Relaxed surfaces of Zr3N4 (Cmmm)

Miller indices refer to the conventional cell with roughly a = 6.4 Å, b = 9.1 Å, c = 3.2 Å. A slab's termination, or an adsorbate's site, needn't be the most stable one. Unless it was free, the lattice is the bulk crystal's, which may come from another functional.

A (010) slab (32 N and 24 Zr atoms), relaxed in r2SCAN:
56
Lattice="3.2669 0 0 0 13.0586 0 0 0 32.7149" pbc="T T F"
Zr 0 3.265 7.171
N 1.633 1.861 7.364
N 1.633 4.669 7.364
Zr 1.633 1.593 9.299
N 0 3.265 9.318
Zr 1.633 4.936 9.299
N 0 6.573 9.656
N 0 9.794 9.661
N 0 13.015 9.656
Zr 1.633 8.24 9.91
Zr 1.633 11.347 9.91
N 1.633 7.893 11.847
N 1.633 11.694 11.847
Zr 0 0.231 11.86
Zr 0 6.298 11.86
N 1.633 1.519 12.058
N 1.633 5.011 12.058
N 0 6.531 14.054
Zr 1.633 8.144 14.082
N 0 9.794 14.081
Zr 1.633 11.444 14.082
N 0 13.057 14.054
Zr 1.633 1.638 14.174
Zr 1.633 4.891 14.174
N 0 3.265 14.277
N 1.633 8.359 16.239
N 1.633 11.229 16.239
Zr 0 9.794 16.276
Zr 0 3.265 16.439
N 1.633 1.83 16.476
N 1.633 4.699 16.476
N 0 9.794 18.438
Zr 1.633 8.167 18.541
Zr 1.633 11.421 18.541
Zr 1.633 1.615 18.633
N 0 3.265 18.634
Zr 1.633 4.914 18.633
N 0 0.002 18.661
N 0 6.528 18.661
N 1.633 8.048 20.657
N 1.633 11.54 20.657
N 1.633 1.364 20.868
N 1.633 5.165 20.868
Zr 0 6.76 20.855
Zr 0 12.828 20.855
Zr 1.633 1.711 22.805
Zr 1.633 4.818 22.805
N 0 0.043 23.059
N 0 3.265 23.054
N 0 6.486 23.059
Zr 1.633 8.122 23.415
N 0 9.794 23.397
Zr 1.633 11.465 23.415
N 1.633 8.39 25.351
N 1.633 11.198 25.351
Zr 0 9.794 25.544

A (010) slab (16 N and 12 Zr atoms), relaxed in r2SCAN with the first 14 atoms held:
28
Lattice="3.2669 0 0 0 6.5293 0 0 0 30.5385" pbc="T T F"
N 0 3.265 11.929
N 0 0 12.005
Zr 1.633 1.632 11.967
Zr 1.633 4.897 11.967
Zr 0 0 14.181
N 1.633 1.433 14.181
N 1.633 5.096 14.181
N 0 0 16.357
Zr 1.633 1.632 16.395
N 0 3.265 16.433
Zr 1.633 4.897 16.395
N 1.633 1.832 18.61
Zr 0 3.265 18.61
N 1.633 4.698 18.61
N 0 0 7.362
N 0 3.265 7.492
Zr 1.633 1.556 7.642
Zr 1.633 4.974 7.642
N 1.633 1.82 9.631
N 1.633 4.71 9.631
Zr 0 3.265 9.733
N 0 3.265 20.804
Zr 1.633 1.628 20.914
Zr 1.633 4.901 20.914
N 0 0 20.967
N 1.633 1.357 22.964
N 1.633 5.172 22.964
Zr 0 0 23.137

A (110) slab (24 N and 18 Zr atoms), relaxed in r2SCAN:
42
Lattice="5.5019 0 0 0 6.5339 0 0 0 30.767" pbc="T T F"
Zr 0.361 1.633 7.87
N 2.24 1.633 8.347
N 3.076 4.9 8.942
N 5.473 0.221 9.197
N 5.473 3.046 9.197
Zr 2.126 3.313 9.833
Zr 2.126 6.488 9.833
Zr 4.834 4.9 10.102
Zr 5.022 1.633 10.835
N 1.261 4.9 11.054
N 1.418 1.633 11.232
N 3.692 3.305 11.474
N 3.692 6.496 11.474
Zr 2.848 4.9 12.618
Zr 2.647 1.633 12.856
N 1.797 0.01 14.101
N 1.797 3.257 14.101
N 4.415 1.633 14.215
N 4.426 4.9 14.214
Zr 0.817 4.9 15.216
Zr 3.565 0 15.383
Zr 3.565 3.267 15.383
Zr 0.811 1.633 15.551
N 2.703 1.633 16.553
N 2.714 4.9 16.552
N 5.333 3.277 16.666
N 5.333 6.524 16.666
Zr 4.483 4.9 17.911
Zr 4.282 1.633 18.149
N 3.437 0.038 19.293
N 3.437 3.229 19.293
N 0.209 4.9 19.535
N 0.367 1.633 19.713
Zr 2.108 4.9 19.932
Zr 2.296 1.633 20.665
Zr 5.003 0.046 20.934
Zr 5.003 3.221 20.934
N 1.657 3.488 21.569
N 1.657 6.313 21.569
N 4.053 1.633 21.825
N 4.89 4.9 22.42
Zr 1.266 4.9 22.897

A (100) slab (32 N and 24 Zr atoms), relaxed in r2SCAN with the first 20 atoms held:
56
Lattice="6.5339 0 0 0 8.8574 0 0 0 28.0586" pbc="T T F"
Zr 0 0 12.397
Zr 3.267 0 12.397
N 0 2.176 12.397
N 3.267 2.176 12.397
N 0 6.681 12.397
N 3.267 6.681 12.397
N 1.633 0 13.83
N 4.9 0 13.83
Zr 1.633 2.214 14.029
Zr 4.9 2.214 14.029
Zr 1.633 6.643 14.029
Zr 4.9 6.643 14.029
N 1.633 4.429 14.229
N 4.9 4.429 14.229
N 0 2.252 15.662
N 3.267 2.252 15.662
Zr 0 4.429 15.662
Zr 3.267 4.429 15.662
N 0 6.605 15.662
N 3.267 6.605 15.662
N 4.9 3.73 7.459
N 1.633 5.127 7.459
Zr 4.9 1.88 8.004
Zr 1.633 6.978 8.004
Zr 0 4.429 8.79
Zr 3.267 4.429 8.79
N 3.426 2.23 9.306
N 6.375 2.23 9.306
N 0.159 6.627 9.306
N 3.108 6.627 9.306
N 1.633 4.287 10.246
N 4.9 4.571 10.246
Zr 1.633 2.071 10.559
Zr 4.9 6.786 10.559
N 1.633 0.047 10.934
N 4.9 8.81 10.934
Zr 4.9 2.593 10.962
Zr 1.633 6.265 10.962
Zr 1.633 1.836 17.096
N 4.9 4.382 17.125
N 1.633 4.476 17.125
Zr 4.9 7.022 17.096
Zr 4.9 2.358 17.5
Zr 1.633 6.5 17.5
N 4.9 0.142 17.813
N 1.633 8.716 17.813
N 0.159 2.198 18.753
N 3.108 2.198 18.753
N 3.426 6.659 18.753
N 6.375 6.659 18.753
Zr 0 0 19.268
Zr 3.267 0 19.268
Zr 1.633 2.549 20.054
Zr 4.9 6.308 20.054
N 1.633 0.698 20.599
N 4.9 8.159 20.599
